Relaxed point defects in Ti3Al (I4/mmm)

Each is one defect in a periodic cell, named by the atoms that it adds and removes. Nearby atoms may have rearranged, and its site needn't be the most stable one. Unless it was free, the lattice is the bulk crystal's, which may come from another functional.

One Ti vacancy (Al12Ti35, net moment 3.5 μB), relaxed in r2SCAN:
47
Lattice="-5.9843 -5.9024 4.2577 0 11.8048 -8.5154 0 -3.9628 -8.5543" pbc="T T T"
Ti 0 5.858 -14.919
Ti -2.023 1.95 -12.807
Al -3.964 3.924 -12.845
Al 0 3.891 -12.808
Ti -1.974 5.882 -12.798
Al 0 7.833 -12.752
Ti -2.032 -0.007 -10.667
Ti -4.052 2.015 -10.672
Ti -1.989 3.905 -10.673
Ti 0 5.887 -10.651
Ti -2.014 7.837 -10.659
Ti 0 1.934 -10.648
Ti 0 9.848 -10.623
Al -2.02 -1.978 -8.587
Ti -4.031 3.917 -8.556
Al -2.029 5.888 -8.551
Ti -3.961 -3.953 -8.55
Ti 0 -3.925 -8.543
Ti -4.01 -0.02 -8.54
Ti 0 -0.025 -8.523
Al -2.01 1.947 -8.537
Ti 0 3.928 -8.54
Ti 0 7.845 -8.538
Ti -3.952 -5.909 -6.409
Ti -1.933 -3.887 -6.414
Ti -3.995 -1.997 -6.416
Ti -1.927 -0.045 -6.42
Ti -3.971 1.935 -6.402
Ti 0 1.982 -6.393
Ti -2.022 3.957 -6.423
Ti -4.003 5.896 -6.384
Ti 0 5.873 -6.413
Ti -1.985 7.861 -6.4
Al -3.974 -3.956 -4.28
Ti -1.953 -1.985 -4.298
Al -3.955 -0.015 -4.293
Ti -1.983 1.98 -4.27
Al 0 3.961 -4.26
Al 0 0.031 -4.231
Al -3.999 3.949 -4.245
Ti -4.058 -5.947 -2.163
Ti -3.963 -1.945 -2.166
Ti -1.982 -0.006 -2.126
Ti -3.999 1.959 -2.142
Ti 0 2.035 -2.131
Ti -4.001 -3.923 -0.012
Al -1.985 -1.954 0.013

One Al vacancy (Al11Ti36), relaxed in r2SCAN:
47
Lattice="-5.9843 -5.9024 4.2577 0 11.8048 -8.5154 0 -3.9628 -8.5543" pbc="T T T"
Ti 0 5.848 -14.991
Ti -1.988 1.944 -12.812
Al -3.98 3.92 -12.811
Al 0 3.948 -12.811
Ti -2.004 5.882 -12.809
Ti -1.995 -0.035 -10.686
Ti -3.964 1.955 -10.71
Ti 0 1.962 -10.677
Ti -1.998 3.919 -10.675
Ti 0 5.901 -10.647
Ti -2.02 7.849 -10.627
Ti 0 9.857 -10.603
Ti -3.997 -3.958 -8.555
Al -2.004 -1.982 -8.553
Ti -3.98 -0.02 -8.551
Ti 0 -0.026 -8.542
Al -2.01 1.95 -8.54
Ti -3.981 3.919 -8.527
Ti 0 3.926 -8.538
Al -2.004 5.882 -8.526
Ti 0 7.865 -8.525
Ti 0 11.803 -8.515
Ti -2.02 -3.948 -6.452
Ti -3.989 -5.938 -6.428
Ti -3.986 -1.983 -6.417
Ti 0 -2.002 -6.433
Ti -1.999 -0.019 -6.406
Ti -3.964 1.947 -6.369
Ti 0 1.938 -6.402
Ti -1.996 3.935 -6.393
Ti -3.987 5.876 -6.381
Ti 0 5.887 -6.4
Ti -1.998 7.889 -6.402
Al -3.974 -3.952 -4.282
Ti -2.003 -1.984 -4.269
Al -3.98 -0.02 -4.269
Al 0 -0.048 -4.269
Ti -1.987 1.956 -4.267
Al -3.981 3.931 -4.262
Al 0 3.931 -4.263
Ti -3.986 -5.921 -2.148
Ti -3.989 -1.967 -2.136
Ti -1.998 -0.027 -2.123
Ti -3.987 1.987 -2.145
Ti 0 1.976 -2.125
Ti -3.997 -3.947 -0.009
Al -2.004 -1.971 -0.005
